Relaxed structures: F-43m SiGe(110) on Fddd Ag2SO4(011)

2 cells of SiGe(110) on 1 of Ag2SO4(011), with [001] along [100]; the film is strained by +4.4% and +3.5% in the plane and −1.9% along its normal. The learned potential PET-MAD placed the film on the substrate, for up to three pairs of terminations. DFT then relaxed up to 6 Å on each side of the interface, with the rest of the substrate held and the rest of the film rigid, and the same atoms of each slab alone.

The interface (Ag20Ge24H4O40S10Si24), relaxed in r2SCAN+rVV10:
122
Lattice="5.7743 0 0 0 8.098 0 0 0 56" pbc="T T F"
O 3.51 0.457 6.79
O 3.679 4.506 6.788
Ag 1.54 1.268 7.159
Ag 5.655 5.317 7.154
O 5.27 1.856 7.731
O 1.922 5.903 7.738
S 4.416 0.644 7.933
S 2.78 4.694 7.936
O 1.896 3.509 8.092
O 5.301 7.558 8.084
O 3.641 0.815 9.204
O 3.562 4.867 9.203
Ag 5.603 3.493 9.459
Ag 1.594 7.54 9.459
Ag 2.846 2.67 10.456
Ag 4.365 6.719 10.455
O 0.85 1.332 10.75
O 0.593 5.382 10.751
O 4.93 2.666 11.827
O 2.288 6.715 11.827
S 0 1.453 11.964
S 1.444 5.502 11.964
O 4.93 0.24 12.102
O 2.288 4.29 12.102
O 0.844 1.578 13.179
O 0.6 5.627 13.179
Ag 2.887 0.299 13.398
Ag 4.331 4.348 13.398
Ag 1.444 3.473 14.486
Ag 0 7.522 14.486
O 3.487 2.194 14.706
O 3.731 6.243 14.706
O 5.175 3.531 15.782
O 2.043 7.58 15.782
S 4.331 2.318 15.92
S 2.887 6.367 15.92
O 5.175 1.106 16.058
O 2.043 5.155 16.058
O 3.487 2.443 17.134
O 3.731 6.492 17.134
Ag 1.444 1.164 17.354
Ag 0 5.213 17.354
Ag 4.331 0.289 18.441
Ag 2.887 4.338 18.441
O 0.844 3.059 18.661
O 0.6 7.108 18.661
O 2.288 0.347 19.738
O 4.93 4.396 19.738
S 0 3.184 19.875
S 1.444 7.233 19.875
O 4.93 1.971 20.013
O 2.288 6.02 20.013
O 0.854 3.31 21.085
O 0.582 7.354 21.082
Ag 2.976 2.1 21.31
Ag 4.21 6.139 21.371
Ag 0.256 1.236 22.425
Ag 1.142 5.362 22.484
O 2.656 3.586 23.232
O 2.548 0.675 23.268
O 4.774 4.761 23.294
O 4.681 7.609 23.407
O 4.656 2.417 23.926
S 3.978 3.699 23.896
O 2.618 6.458 23.957
S 3.331 7.723 23.958
Ag 1.453 1.927 24.965
Ag 1.19 4.681 25.317
O 3.396 0.117 25.427
O 3.604 4.088 25.358
Ge 5.714 6.155 26.827
Si 4.379 0.059 26.871
Ge 5.737 2.093 26.887
Si 4.412 4.125 26.953
Ge 2.802 0.034 28.723
Ge 2.741 4.083 28.709
Si 1.367 6.131 28.75
Si 1.387 2.046 28.796
Si 4.267 4.096 30.64
Si 4.277 0.036 30.662
Ge 5.68 2.062 30.694
Ge 5.695 6.118 30.682
Ge 2.802 0.041 32.599
Si 1.393 2.065 32.598
Ge 2.802 4.09 32.599
Si 1.393 6.114 32.598
Si 4.28 0.04 34.516
Ge 5.689 2.065 34.517
Si 4.28 4.089 34.516
Ge 5.689 6.114 34.517
Ge 2.802 0.041 36.434
Si 1.393 2.065 36.434
Ge 2.802 4.09 36.434
Si 1.393 6.114 36.434
Si 4.28 0.04 38.352
Ge 5.689 2.065 38.352
Si 4.28 4.089 38.352
Ge 5.689 6.114 38.352
Ge 2.802 0.041 40.27
Si 1.393 2.065 40.269
Ge 2.802 4.09 40.27
Si 1.393 6.114 40.269
Si 4.28 0.04 42.187
Ge 5.689 2.065 42.188
Si 4.28 4.089 42.187
Ge 5.689 6.114 42.188
Ge 2.805 0.044 44.103
Si 1.391 2.069 44.108
Ge 2.805 4.093 44.103
Si 1.391 6.118 44.108
Si 4.288 0.046 46.021
Ge 5.68 2.07 46.023
Si 4.288 4.095 46.021
Ge 5.68 6.119 46.023
Ge 2.761 0.051 47.866
Si 1.428 2.075 47.883
Ge 2.761 4.1 47.866
Si 1.428 6.124 47.883
H 3.572 0.051 49.176
H 0.644 2.076 49.156
H 3.572 4.1 49.176
H 0.644 6.125 49.156

The strained slab of F-43m SiGe(110) alone (Ge24H4Si24), relaxed in r2SCAN+rVV10:
52
Lattice="5.7743 0 0 0 8.098 0 0 0 35.84" pbc="T T F"
Ge 0.012 2.066 6.716
Ge 0.013 6.114 6.715
Si 4.658 0.041 7.42
Si 4.657 4.091 7.42
Ge 2.724 0.041 8.739
Si 1.378 2.065 8.726
Ge 2.723 4.09 8.739
Si 1.378 6.114 8.726
Si 4.324 0.042 10.643
Si 4.324 4.09 10.643
Ge 5.732 2.066 10.667
Ge 5.731 6.115 10.667
Ge 2.842 0.041 12.588
Si 1.433 2.065 12.587
Ge 2.842 4.09 12.588
Si 1.433 6.114 12.587
Si 4.32 0.041 14.505
Ge 5.729 2.065 14.506
Si 4.32 4.09 14.505
Ge 5.729 6.114 14.506
Ge 2.842 0.041 16.424
Si 1.433 2.065 16.423
Ge 2.842 4.09 16.424
Si 1.433 6.114 16.423
Si 4.32 0.041 18.341
Ge 5.729 2.065 18.341
Si 4.32 4.09 18.341
Ge 5.729 6.114 18.341
Ge 2.842 0.041 20.259
Si 1.433 2.065 20.259
Ge 2.842 4.09 20.259
Si 1.433 6.114 20.259
Si 4.32 0.041 22.176
Ge 5.729 2.065 22.177
Si 4.32 4.09 22.176
Ge 5.729 6.114 22.177
Ge 2.846 0.044 24.093
Si 1.432 2.069 24.097
Ge 2.846 4.093 24.093
Si 1.432 6.118 24.097
Si 4.328 0.046 26.01
Ge 5.721 2.07 26.012
Si 4.328 4.096 26.01
Ge 5.721 6.119 26.012
Ge 2.801 0.051 27.855
Si 1.469 2.075 27.872
Ge 2.801 4.1 27.855
Si 1.469 6.124 27.872
H 0.684 2.076 29.146
H 0.684 6.125 29.146
H 3.613 0.052 29.165
H 3.613 4.101 29.165
